Relaxed structures from a DFT study of one NH3 molecule in porous organosilicate glass (SiCOH) with two methyl groups to three Si (modelled as Si27C18O45H54)

They can include metastable forms, forms that only their symmetry keeps from distorting, and reference structures, such as a clean host or a free molecule. Many lattices were held, and may come from another functional. Learned potentials proposed many of the starting structures, and made any amorphous part.

A cell of the film (18 C, 54 H, 45 O and 27 Si atoms), relaxed in r2SCAN+rVV10:
144
Lattice="13.1147 -0.3886 -0.0922 -0.3884 13.3201 0.3641 -0.1153 0.3827 12.5071" pbc="T T T"
O 3.122 1.02 0.168
C 10.509 10.347 0.328
O 9.445 13.01 0.317
H 11.444 9.783 0.417
Si 10.823 12.161 0.432
O 0.828 5.083 0.642
Si 2.041 11.051 0.676
H 11.465 2.913 1.024
Si 7.968 13.042 0.993
O 8.032 1.243 1.108
Si 2.268 5.654 1.132
H 9.84 10.024 1.133
O 1.676 9.609 1.278
H 6.329 3.743 1.535
H 8.004 4.322 1.494
Si 3.13 0.353 1.632
H 3.416 3.563 1.684
O 11.563 12.53 1.84
O 1.964 7.046 1.894
O 2.486 12.073 1.854
C 7.268 3.781 2.096
C 3.128 4.464 2.237
O 4.573 0.594 2.302
H 4.487 8.754 2.295
O 7.999 12.065 2.299
O 1.997 1.052 2.546
Si 7.86 2.087 2.485
Si 2.067 8.55 2.45
H 6.763 9.283 2.486
H 4.037 4.902 2.664
H 7.093 4.352 3.013
H 2.471 4.152 3.055
C 3.754 8.893 3.097
O 12.649 10.556 3.189
O 9.278 2.116 3.276
Si 11.839 11.957 3.32
C 7.203 9.599 3.436
Si 5.584 0.26 3.518
O 6.799 1.318 3.466
H 8.228 9.216 3.477
H 3.852 9.921 3.464
O 0.928 8.705 3.603
Si 7.246 11.428 3.594
O 5.743 12.065 3.69
H 4.018 8.211 3.912
Si 1.233 1.085 3.966
H 11.254 6.296 4.006
O 10.471 11.679 4.121
H 6.633 9.138 4.247
O 0.7 2.575 4.301
O -0.421 13.408 4.276
Si 0.224 9.949 4.353
Si 9.864 2.019 4.792
O 11.296 2.779 4.787
H 9.839 7.008 4.81
O 4.85 0.414 4.94
H 2.725 6.159 4.941
C 10.797 6.505 4.979
O 8.026 11.856 4.957
O 2.226 0.634 5.15
O 10.12 0.47 5.205
O 1.344 10.798 5.16
O 12.223 8.967 5.265
Si 12.804 2.737 5.378
Si 9.564 12.19 5.377
H 10.604 5.542 5.462
H 8.548 3.861 5.758
O 0.093 4.661 5.785
Si 3.583 0.234 5.937
H 3.048 4.725 5.916
H 7.737 2.3 5.977
C 8.709 2.804 5.995
C 2.684 5.758 5.959
Si 11.908 7.549 6.003
H 2.426 8.407 6.296
O 0.228 7.209 6.383
Si 0.954 5.768 6.59
H 3.369 6.332 6.588
H 3.944 9.258 6.621
Si 2.014 10.773 6.642
H 12.737 0.646 6.699
O 3.079 11.993 6.74
H 9.936 10.254 6.841
C 12.927 1.705 6.903
C 2.893 9.175 6.916
C 10.044 11.339 6.932
H 9.104 2.745 7.014
H 3.802 2.342 7.193
H 11.094 11.543 7.168
C 3.809 1.274 7.433
H 0.809 2.173 7.444
O 11.206 7.908 7.425
H 12.204 2.037 7.656
O 0.793 11.011 7.698
H 9.435 11.683 7.775
H 4.765 1.048 7.917
H 2.844 8.835 7.955
H 3.01 1.081 8.157
O 0.941 5.426 8.185
H 4.72 10.208 8.851
Si 11.545 7.956 9.015
H 4.736 7.249 9.061
O 12.477 9.241 9.349
Si 0.467 10.781 9.263
O 12.35 6.603 9.407
H 4.428 5.572 9.53
H 4.556 11.848 9.485
H 2.605 3.546 9.61
Si 0.557 6.079 9.617
H 9.418 8.945 9.713
H 9.35 7.175 9.751
C 4.654 10.796 9.77
C 4.594 6.581 9.918
O -0.113 12.157 9.891
C 9.98 8.042 9.97
O 1.833 10.364 10.007
H 3.999 2.539 10.058
O 1.782 7.003 10.132
H 5.596 10.681 10.314
C 3.163 3.124 10.453
H 5.525 6.576 10.493
O 0.256 4.861 10.623
O 1.348 0.933 10.663
Si 3.236 10.27 10.813
Si 3.183 7.165 10.948
H 6.955 0.182 11.044
H 3.575 3.949 11.042
H 10.179 8.056 11.046
O 3.402 8.734 11.316
Si 0 12.977 11.28
Si 2.083 2.105 11.53
O 11.655 13.045 11.704
H 11.01 2.864 11.85
H 9.926 10.471 11.879
H 6.809 11.84 11.966
O 3.141 11.25 12.118
Si 0.076 4.343 12.161
O 0.952 2.979 12.29
O 3.097 6.321 12.333
C 6.585 12.86 12.295
H 10.836 4.548 12.387
O 0.623 12.017 12.43
C 11.437 3.64 12.494
H 5.581 12.859 12.733

A cell of the film with one added NH3 (18 C, 57 H, 1 N, 45 O and 27 Si atoms), relaxed in r2SCAN+rVV10:
148
Lattice="13.2797 -0.2623 0.3669 -0.2554 13.3476 0.0317 0.3638 0.0324 12.6453" pbc="T T T"
Si 6.661 3.292 0.297
N 8.001 7.598 0.263
O 10.116 1.562 0.433
H 8.129 6.592 0.372
O 3.41 0.457 0.528
O 8.252 3.418 0.543
O 4.21 6.516 0.604
Si 3.713 8.047 0.724
H 8.783 8.045 0.742
O 5.028 8.996 0.713
H 7.163 7.842 0.792
O 6.715 10.982 0.806
Si 11.995 4.676 0.972
Si 12.101 12.349 1.029
O 11.613 8.371 1.126
Si 7.451 12.375 1.118
Si 9.533 2.782 1.304
H 1.374 2.498 1.371
O 10.659 3.909 1.486
O 6.609 0.118 1.562
O 5.964 2.66 1.615
H 12.539 1.327 1.707
H 0.629 5.993 1.711
H 2.914 3.264 1.76
O 12.029 10.909 1.758
Si 3.063 0.855 2.062
C 2.214 2.481 2.071
O 2.889 8.205 2.092
O 0.508 9.302 2.061
C 12.382 0.371 2.216
Si 12.226 9.385 2.228
O 8.542 12.148 2.288
C 12.998 5.222 2.413
Si 5.978 1.293 2.479
H 11.418 0.426 2.732
H 0.016 4.634 2.667
O 9.11 2.239 2.759
O 1.946 13.03 2.808
O 4.471 0.932 2.9
H 13.173 0.226 2.955
H 12.424 5.919 3.033
Si 1.827 9.059 2.977
H 1.841 2.733 3.069
O 2.512 10.493 3.325
O 11.434 9.153 3.62
O 6.842 1.476 3.833
Si 8.58 12.036 3.917
Si 2.054 11.907 3.984
Si 8.442 1.667 4.122
H 6.886 10.276 4.22
H 6.152 11.879 4.167
H 1.009 7.144 4.277
O 9.857 11.148 4.325
O 9.065 0.201 4.462
C 1.41 8.134 4.511
C 7.008 11.313 4.549
O 0.553 11.718 4.573
H 11.693 0 4.871
H 8.814 8.222 4.893
Si 10.655 9.841 4.869
H 4.252 12.397 4.972
H 2.295 8.003 5.141
H 0.656 8.679 5.09
H 8.296 3.801 5.301
C 3.218 12.399 5.32
C 8.719 2.816 5.521
C 9.528 8.606 5.629
H 6.961 11.336 5.642
H 3.252 0.06 5.651
H 9.789 2.941 5.713
C 12.101 -0.098 5.877
H 10.098 7.757 6.018
O 11.719 10.368 5.983
H 12.781 0.744 6.054
Si 12.725 11.644 6.111
H 3.132 11.707 6.165
H 8.251 2.438 6.434
H 8.966 9.041 6.461
H 11.273 -0.015 6.584
O 0.176 11.834 7.201
H 1.837 1.306 7.373
H 10.255 1.869 7.92
H 11.742 2.822 7.86
H 3.032 3.826 8.04
H 2.945 0.146 8.132
C 1.987 0.66 8.246
H 6.232 0.825 8.277
C 10.991 2.398 8.533
H 4.478 4.728 8.503
Si 0.338 12.821 8.485
H 7.055 2.357 8.627
H 0.37 4.69 8.623
C 3.459 4.475 8.812
H 2.877 5.401 8.832
H 1.156 8.941 8.941
O 12.47 0.014 8.996
C 6.796 1.375 9.036
H 10.473 3.222 9.034
H 2.059 1.293 9.135
H 7.73 0.837 9.235
H 2.374 7.675 9.19
H 2.852 9.378 9.17
C 2.068 8.682 9.49
Si 11.725 1.235 9.755
O 0.582 11.889 9.792
H 6.204 5.92 9.866
C 13.339 4.671 10.011
H 12.273 4.921 9.992
H 0.597 5.832 9.964
H 11.616 7.62 10.09
H 5.003 7.189 10.172
O 4.416 2.31 10.345
H 5.487 9.749 10.267
Si 3.455 3.613 10.445
H 6.567 11.151 10.426
O 10.508 0.616 10.646
Si 5.837 1.561 10.592
C 5.793 6.587 10.632
O 12.807 1.958 10.735
O 1.952 3.131 10.832
Si 0.374 3.537 10.812
H 11.668 9.237 10.814
H 7.169 9.522 10.793
C 6.299 10.182 10.861
H 6.603 7.25 10.954
C 11.388 8.192 10.995
O 2.791 12.434 11.091
O 5.486 0.094 11.203
H 10.307 8.154 11.163
Si 1.292 11.839 11.24
Si 1.796 8.799 11.308
O 4.011 4.572 11.634
O 6.74 2.401 11.651
O 1.324 10.298 11.721
O 0.638 7.771 11.803
Si 5.182 5.615 12.069
O 3.178 8.443 12.073
Si 4.017 12.792 12.087
Si 10.317 0.244 12.204
Si 12.302 7.523 12.439
O 0.505 12.699 12.352
O 8.579 12.967 12.448
Si 5.817 10.413 12.618
O 13.214 3.683 12.687
O 6.436 4.801 12.711
O 11.871 5.98 12.724
O 11.17 12.516 12.692
O 4.551 11.431 12.77

A cell of the film with one added NH3 (18 C, 57 H, 1 N, 45 O and 27 Si atoms), relaxed in r2SCAN+rVV10:
148
Lattice="13.2797 -0.2623 0.3669 -0.2554 13.3476 0.0317 0.3638 0.0324 12.6453" pbc="T T T"
Si 6.675 3.283 0.286
O 10.177 1.583 0.403
O 3.379 0.49 0.523
O 8.267 3.387 0.529
O 4.226 6.529 0.607
O 5.031 9.015 0.619
O 6.728 10.992 0.647
Si 3.723 8.059 0.7
Si 11.993 4.67 0.993
Si 12.091 12.336 1.036
Si 7.446 12.37 1.069
O 11.637 8.346 1.175
Si 9.55 2.766 1.297
H 1.355 2.528 1.402
O 10.656 3.907 1.516
O 6.584 0.066 1.565
O 5.973 2.62 1.584
H 8.022 9.35 1.625
H 12.526 1.311 1.722
H 0.636 5.984 1.719
H 2.904 3.287 1.773
O 12.033 10.89 1.756
H 9.327 8.391 1.877
O 0.563 9.318 2.03
Si 3.046 0.876 2.065
C 2.204 2.506 2.09
H 7.816 7.795 2.064
O 2.947 8.245 2.091
C 12.369 0.353 2.228
N 8.396 8.617 2.227
Si 12.271 9.38 2.249
O 8.524 12.062 2.229
C 13.001 5.223 2.426
Si 5.972 1.266 2.466
H 11.405 0.405 2.743
O 9.113 2.175 2.729
H 0.014 4.639 2.689
O 1.928 13.052 2.809
O 4.46 0.934 2.89
H 13.16 0.205 2.967
H 12.433 5.931 3.04
Si 1.869 9.085 2.968
H 1.847 2.756 3.094
O 2.537 10.525 3.325
O 11.53 9.136 3.661
O 6.838 1.455 3.816
Si 8.579 11.94 3.861
Si 2.052 11.928 3.985
Si 8.445 1.596 4.091
H 6.153 11.669 4.103
H 7.001 10.116 4.165
H 1.05 7.164 4.259
O 9.902 11.12 4.268
O 9.032 0.114 4.401
C 1.448 8.154 4.497
C 7.039 11.16 4.495
O 0.552 11.715 4.567
H 11.672 -0.011 4.869
H 8.831 8.253 4.868
Si 10.678 9.823 4.866
H 4.248 12.437 4.97
H 2.333 8.023 5.127
H 0.692 8.696 5.075
H 8.353 3.715 5.301
C 3.214 12.43 5.321
C 8.761 2.72 5.501
C 9.545 8.597 5.622
H 6.985 11.185 5.588
H 3.242 0.088 5.657
H 9.836 2.822 5.681
C 12.102 -0.09 5.867
H 12.783 0.756 6.019
H 10.102 7.734 6
O 11.713 10.382 6
Si 12.724 11.651 6.107
H 3.135 11.735 6.163
H 8.298 2.336 6.415
H 8.994 9.034 6.461
H 11.287 0 6.59
O 0.193 11.852 7.19
H 1.892 1.305 7.381
H 10.254 1.9 7.935
H 11.734 2.866 7.87
H 3.022 3.89 8.038
H 2.976 0.131 8.154
C 2.023 0.657 8.255
H 6.211 0.825 8.258
C 10.993 2.428 8.546
H 4.476 4.776 8.505
Si 0.355 12.837 8.474
H 7.018 2.368 8.588
H 0.355 4.718 8.64
C 3.457 4.527 8.816
H 2.881 5.455 8.85
H 1.156 8.97 8.921
O 12.498 0.053 8.963
C 6.775 1.387 9.009
H 2.091 1.289 9.146
H 10.474 3.242 9.061
H 7.717 0.863 9.204
H 2.384 7.711 9.161
H 2.845 9.419 9.164
C 2.067 8.712 9.472
Si 11.746 1.254 9.745
O 0.565 11.905 9.789
H 6.315 5.93 9.92
C 13.326 4.694 10.03
H 12.259 4.936 10.015
H 0.579 5.858 9.983
H 5.066 7.167 10.162
H 11.431 7.645 10.157
H 5.3 9.77 10.213
O 4.409 2.339 10.321
H 6.337 11.208 10.287
Si 3.457 3.647 10.44
O 10.543 0.606 10.632
Si 5.828 1.587 10.569
H 7.024 9.606 10.585
O 12.827 1.971 10.73
C 5.853 6.592 10.66
C 6.141 10.232 10.741
O 1.958 3.17 10.84
Si 0.375 3.556 10.822
H 11.541 9.252 10.897
H 6.622 7.291 11
C 11.275 8.206 11.084
O 2.774 12.467 11.081
O 5.468 0.129 11.202
Si 1.281 11.855 11.234
H 10.208 8.171 11.327
Si 1.78 8.809 11.29
O 6.742 2.433 11.613
O 4.037 4.593 11.627
O 0.595 7.796 11.75
O 1.333 10.314 11.711
Si 5.21 5.619 12.088
O 3.144 8.415 12.069
Si 3.993 12.832 12.082
Si 10.34 0.258 12.194
O 0.491 12.702 12.353
O 8.581 13.035 12.438
Si 12.277 7.521 12.464
Si 5.774 10.444 12.533
O 13.209 3.678 12.702
O 6.449 4.798 12.742
O 11.871 5.972 12.738
O 11.155 12.5 12.702
O 4.529 11.468 12.765

A cell of the film with one added NH3 (18 C, 57 H, 1 N, 45 O and 27 Si atoms), relaxed in r2SCAN+rVV10:
148
Lattice="13.2797 -0.2623 0.3669 -0.2554 13.3476 0.0317 0.3638 0.0324 12.6453" pbc="T T T"
Si 6.658 3.293 0.297
O 10.133 1.547 0.421
O 3.365 0.466 0.519
O 8.251 3.379 0.544
O 4.206 6.509 0.594
O 5.034 8.994 0.638
Si 3.724 8.044 0.704
O 6.699 11.001 0.733
Si 11.998 4.635 0.998
Si 12.067 12.305 1.006
Si 7.409 12.4 1.075
Si 9.532 2.751 1.306
O 11.699 8.27 1.265
H 1.317 2.485 1.383
O 6.545 0.125 1.508
O 10.656 3.875 1.508
O 5.947 2.675 1.615
H 12.509 1.276 1.696
H 0.636 5.939 1.744
O 12.006 10.854 1.712
H 2.843 3.266 1.802
Si 3.026 0.854 2.058
C 2.152 2.465 2.088
O 2.941 8.22 2.095
O 0.593 9.382 2.078
C 12.353 0.318 2.202
Si 12.29 9.378 2.282
O 8.49 12.194 2.255
C 13 5.173 2.442
Si 5.946 1.293 2.455
H 11.392 0.371 2.723
H 0.012 4.584 2.698
O 9.107 2.184 2.753
O 1.934 13.011 2.805
H 13.149 0.168 2.934
O 4.438 0.949 2.884
Si 1.902 9.085 2.991
H 1.768 2.69 3.089
H 12.428 5.875 3.059
O 2.62 10.502 3.358
O 11.56 9.192 3.713
O 6.823 1.437 3.805
Si 8.559 12.007 3.877
Si 2.087 11.901 3.99
Si 8.418 1.625 4.11
H 6.921 10.197 4.1
O 9.886 11.157 4.205
H 6.143 11.776 4.21
H 1.007 7.189 4.269
O 9.029 0.159 4.478
C 1.468 8.15 4.515
C 7.03 11.208 4.507
O 0.583 11.633 4.554
H 11.706 0.047 4.854
H 8.858 8.256 4.893
Si 10.672 9.903 4.874
H 4.235 12.55 5.002
H 2.359 7.955 5.12
H 0.758 8.722 5.122
H 8.253 3.761 5.285
C 3.201 12.465 5.34
C 8.683 2.78 5.508
C 9.532 8.687 5.639
H 7.054 11.147 5.6
H 3.153 0.102 5.679
H 13.063 0.793 5.712
H 9.751 2.914 5.704
C 12.285 0.022 5.778
O 11.658 10.521 6.021
H 10.093 7.867 6.099
Si 12.775 11.705 6.077
H 3.162 11.761 6.178
H 8.213 2.401 6.421
H 8.93 9.17 6.415
H 11.618 0.285 6.603
H 8.992 12.81 6.886
O 0.223 11.895 7.167
H 1.835 1.381 7.444
H 9.946 11.62 7.467
N 8.993 11.983 7.483
H 10.239 1.881 7.935
H 11.734 2.824 7.85
H 3.023 3.843 8.027
H 2.954 0.203 8.159
C 1.991 0.704 8.291
H 6.316 0.727 8.317
H 8.83 12.305 8.436
C 10.989 2.407 8.535
H 4.461 4.755 8.492
Si 0.352 12.849 8.478
H 7.021 2.332 8.599
H 0.349 4.7 8.647
C 3.446 4.491 8.803
H 2.855 5.41 8.83
H 1.157 8.916 8.924
O 12.468 0.019 8.978
H 10.484 3.236 9.041
C 6.821 1.357 9.056
H 2.056 1.304 9.204
H 2.375 7.653 9.18
H 2.85 9.356 9.159
H 7.786 0.901 9.306
C 2.066 8.66 9.477
Si 11.728 1.237 9.748
O 0.575 11.883 9.764
H 6.258 5.953 9.881
C 13.325 4.672 10.04
H 12.258 4.919 10.032
H 0.582 5.832 9.996
H 4.985 7.159 10.147
H 11.441 7.699 10.229
H 5.38 9.792 10.229
O 4.416 2.315 10.308
Si 3.456 3.617 10.43
H 6.425 11.218 10.353
O 10.509 0.609 10.631
Si 5.828 1.561 10.589
C 5.792 6.6 10.631
O 12.814 1.949 10.729
H 7.091 9.609 10.652
O 1.956 3.137 10.833
Si 0.374 3.528 10.824
C 6.207 10.239 10.791
H 6.549 7.317 10.962
H 11.587 9.284 11.01
O 2.767 12.439 11.081
O 5.458 0.102 11.206
C 11.302 8.238 11.172
Si 1.273 11.828 11.219
Si 1.783 8.783 11.294
H 10.237 8.217 11.424
O 4.03 4.567 11.616
O 6.719 2.406 11.652
O 1.313 10.287 11.692
O 0.617 7.762 11.78
Si 5.192 5.612 12.066
O 3.155 8.426 12.073
Si 3.984 12.801 12.085
Si 10.305 0.237 12.189
O 0.467 12.676 12.325
O 8.549 13 12.413
Si 12.304 7.497 12.521
Si 5.786 10.432 12.573
O 13.215 3.643 12.707
O 6.451 4.806 12.701
O 11.889 5.941 12.746
O 11.129 12.479 12.676
O 4.516 11.439 12.77

A cell of the film with one added NH3 (18 C, 57 H, 1 N, 45 O and 27 Si atoms), relaxed in r2SCAN+rVV10:
148
Lattice="13.2797 -0.2623 0.3669 -0.2554 13.3476 0.0317 0.3638 0.0324 12.6453" pbc="T T T"
Si 6.64 3.285 0.314
O 10.128 1.564 0.428
O 3.378 0.471 0.538
O 8.234 3.385 0.553
O 4.193 6.517 0.606
O 5.032 8.997 0.646
Si 3.715 8.055 0.704
O 6.716 10.991 0.726
Si 11.99 4.671 0.955
Si 12.084 12.349 1.017
Si 7.446 12.376 1.081
O 11.676 8.355 1.166
Si 9.532 2.773 1.303
H 1.383 2.519 1.407
O 6.599 0.107 1.541
O 10.642 3.919 1.463
O 5.934 2.643 1.618
H 12.532 1.326 1.7
H 0.639 5.959 1.697
O 12.003 10.91 1.75
H 2.926 3.268 1.822
Si 3.053 0.853 2.081
C 2.216 2.486 2.114
O 2.917 8.244 2.083
O 0.555 9.375 2.063
C 12.37 0.369 2.206
Si 12.26 9.404 2.245
O 8.529 12.126 2.254
C 12.997 5.207 2.396
Si 5.971 1.27 2.474
H 11.407 0.427 2.724
H -0.003 4.617 2.657
O 9.127 2.23 2.763
O 1.932 13.029 2.824
H 13.161 0.216 2.943
O 4.469 0.903 2.906
H 12.433 5.918 3.01
Si 1.861 9.089 2.982
H 1.838 2.725 3.113
O 2.558 10.508 3.37
O 11.494 9.158 3.648
O 6.85 1.453 3.817
Si 8.575 12.008 3.883
Si 2.054 11.915 4.009
Si 8.449 1.64 4.114
H 6.875 10.253 4.141
H 1.014 7.153 4.234
H 6.145 11.858 4.168
O 9.852 11.118 4.287
O 9.067 0.168 4.436
C 1.428 8.132 4.492
C 7.006 11.275 4.511
O 0.547 11.694 4.574
H 11.699 0.004 4.864
H 8.851 8.182 4.884
Si 10.666 9.837 4.869
H 4.229 12.455 5.022
H 2.311 7.973 5.119
H 0.682 8.673 5.083
H 8.276 3.758 5.31
C 3.189 12.443 5.356
C 8.714 2.778 5.523
C 9.549 8.587 5.623
H 6.977 11.252 5.605
H 3.203 0.103 5.674
H 9.781 2.918 5.718
C 12.12 -0.083 5.866
H 12.809 0.756 6.023
H 10.13 7.753 6.03
O 11.694 10.394 6.002
Si 12.724 11.651 6.113
H 3.102 11.759 6.207
H 8.251 2.387 6.434
H 8.969 9.024 6.442
H 11.301 0.019 6.583
O 0.185 11.841 7.197
H 1.82 1.329 7.399
H 11.781 2.755 7.782
H 10.247 1.885 7.909
H 3.04 3.856 8.024
H 2.935 0.166 8.144
C 1.973 0.673 8.264
H 6.252 0.801 8.29
C 11.021 2.4 8.486
H 4.478 4.764 8.5
Si 0.331 12.823 8.486
H 7.085 2.33 8.633
H 0.381 4.692 8.591
C 3.459 4.502 8.803
H 2.868 5.422 8.828
H 1.168 8.966 8.914
O 12.455 -0.004 8.997
H 10.568 3.27 8.976
C 6.808 1.357 9.052
H 2.04 1.296 9.161
H 2.395 7.709 9.155
H 2.857 9.418 9.157
H 7.734 0.815 9.274
C 2.079 8.71 9.465
Si 11.725 1.248 9.727
O 0.579 11.882 9.789
H 12.245 4.874 9.931
H 0.549 5.846 9.93
H 6.259 5.925 9.904
C 13.322 4.669 9.971
H 9.235 5.828 10.072
H 5.023 7.168 10.169
H 11.444 7.648 10.153
H 5.371 9.781 10.241
O 4.412 2.322 10.315
Si 3.452 3.627 10.429
H 6.41 11.216 10.357
N 9.705 5.054 10.539
O 10.503 0.645 10.628
Si 5.827 1.571 10.589
O 12.82 1.954 10.708
C 5.815 6.589 10.655
H 7.086 9.61 10.656
O 1.95 3.153 10.82
Si 0.367 3.547 10.778
C 6.199 10.235 10.795
H 8.973 4.448 10.908
H 11.647 9.265 10.854
H 6.593 7.284 10.985
C 11.326 8.239 11.068
O 2.78 12.446 11.092
O 5.466 0.115 11.221
Si 1.285 11.839 11.237
H 10.262 8.274 11.323
Si 1.794 8.803 11.283
H 10.176 5.449 11.355
O 6.72 2.428 11.644
O 4.024 4.574 11.62
O 0.623 7.774 11.746
O 1.325 10.298 11.715
Si 5.183 5.612 12.086
O 3.163 8.428 12.058
Si 3.995 12.81 12.098
Si 10.32 0.259 12.181
O 0.496 12.693 12.351
O 8.578 12.991 12.424
Si 12.305 7.536 12.457
Si 5.79 10.433 12.58
O 13.197 3.688 12.655
O 6.429 4.801 12.74
O 11.865 5.99 12.72
O 11.164 12.518 12.666
O 4.53 11.448 12.782

A cell of the film with one added NH3 (18 C, 57 H, 1 N, 45 O and 27 Si atoms), relaxed in r2SCAN+rVV10:
148
Lattice="13.2797 -0.2623 0.3669 -0.2554 13.3476 0.0317 0.3638 0.0324 12.6453" pbc="T T T"
O 6.156 4.677 0.197
O 4.23 11.35 0.198
Si 6.753 3.194 0.368
O 10.256 1.496 0.494
O 3.454 0.409 0.618
O 8.345 3.302 0.606
O 4.288 6.437 0.689
O 5.097 8.92 0.656
O 6.795 10.892 0.702
Si 3.788 7.969 0.766
Si 12.064 4.599 1.075
Si 12.17 12.254 1.139
Si 7.516 12.258 1.157
O 11.703 8.274 1.263
Si 9.627 2.685 1.38
H 1.44 2.456 1.494
O 10.733 3.827 1.596
O 6.656 -0.048 1.664
O 6.06 2.513 1.66
H 7.933 9.169 1.748
H 12.605 1.231 1.818
H 0.702 5.92 1.804
H 2.991 3.213 1.862
H 9.417 8.506 1.939
O 12.12 10.81 1.864
O 0.638 9.219 2.116
Si 3.125 0.801 2.159
C 2.29 2.434 2.182
O 3.033 8.175 2.166
C 12.445 0.275 2.327
H 8.083 7.637 2.287
Si 12.348 9.294 2.344
O 8.582 11.925 2.32
N 8.489 8.57 2.358
C 13.068 5.155 2.51
Si 6.054 1.166 2.552
H 11.479 0.329 2.839
O 9.19 2.1 2.813
H 0.085 4.572 2.772
O 2 12.983 2.907
O 4.539 0.85 2.982
Si 1.952 9.005 3.048
H 13.233 0.129 3.069
H 12.498 5.86 3.125
H 1.934 2.688 3.185
O 2.606 10.452 3.4
O 11.613 9.044 3.758
O 6.921 1.362 3.9
Si 8.654 11.835 3.953
Si 2.128 11.851 4.074
Si 8.529 1.503 4.171
H 6.229 11.567 4.214
H 1.138 7.086 4.345
H 7.082 10.021 4.341
O 9.974 11.018 4.372
O 9.12 0.019 4.462
C 1.549 8.072 4.581
C 7.118 11.078 4.625
O 0.63 11.64 4.663
H 11.726 -0.11 4.964
H 8.935 8.126 4.997
Si 10.762 9.726 4.967
H 4.329 12.355 5.046
H 2.443 7.93 5.196
H 0.807 8.617 5.174
H 8.444 3.61 5.405
C 3.299 12.34 5.407
C 8.851 2.612 5.592
C 9.651 8.489 5.741
H 7.068 11.152 5.717
H 3.327 -0.008 5.757
H 9.926 2.71 5.768
C 12.164 -0.18 5.96
H 12.837 0.674 6.103
H 10.226 7.641 6.123
O 11.798 10.293 6.095
H 3.231 11.633 6.24
Si 12.8 11.569 6.201
H 8.391 2.218 6.503
H 9.099 8.927 6.579
H 11.354 -0.094 6.689
O 0.268 11.775 7.285
H 1.965 1.228 7.472
H 10.317 1.817 8.039
H 11.787 2.796 7.98
H 3.081 3.822 8.127
H 3.051 0.051 8.238
C 2.099 0.579 8.344
H 6.289 0.707 8.352
H 4.54 4.702 8.592
Si 0.428 12.763 8.565
H 7.11 2.247 8.66
C 11.051 2.347 8.653
H 0.433 4.626 8.721
C 3.523 4.451 8.908
O 12.573 -0.018 9.049
H 2.948 5.38 8.954
H 1.225 8.925 8.995
C 6.856 1.275 9.096
H 2.173 1.21 9.236
H 10.524 3.152 9.175
H 2.428 7.642 9.228
H 2.922 9.34 9.245
H 7.792 0.745 9.303
C 2.13 8.645 9.546
Si 11.817 1.172 9.843
O 0.631 11.835 9.885
H 6.392 5.831 10.012
C 13.404 4.606 10.11
H 12.337 4.849 10.094
H 0.656 5.773 10.059
H 5.126 7.053 10.239
H 11.43 7.588 10.253
H 5.334 9.713 10.268
H 6.384 11.141 10.34
O 4.486 2.252 10.388
Si 3.532 3.557 10.524
H 7.06 9.53 10.619
O 10.621 0.507 10.731
Si 5.904 1.502 10.65
C 5.918 6.493 10.745
O 12.895 1.891 10.83
C 6.184 10.163 10.79
O 2.032 3.08 10.926
Si 0.452 3.475 10.91
H 11.562 9.189 11.002
H 6.677 7.206 11.081
C 11.299 8.142 11.188
O 2.844 12.401 11.168
O 5.542 0.052 11.298
Si 1.353 11.782 11.327
Si 1.838 8.733 11.364
H 10.238 8.11 11.458
O 6.817 2.359 11.686
O 4.114 4.49 11.719
O 0.637 7.733 11.808
O 1.415 10.24 11.799
O 3.191 8.308 12.145
Si 5.282 5.524 12.178
Si 4.064 12.754 12.172
Si 10.417 0.166 12.294
Si 12.326 7.451 12.547
O 0.566 12.622 12.452
O 8.658 12.944 12.54
Si 5.835 10.359 12.588
O 13.29 3.613 12.786
O 11.932 5.899 12.822
O 11.231 12.41 12.808
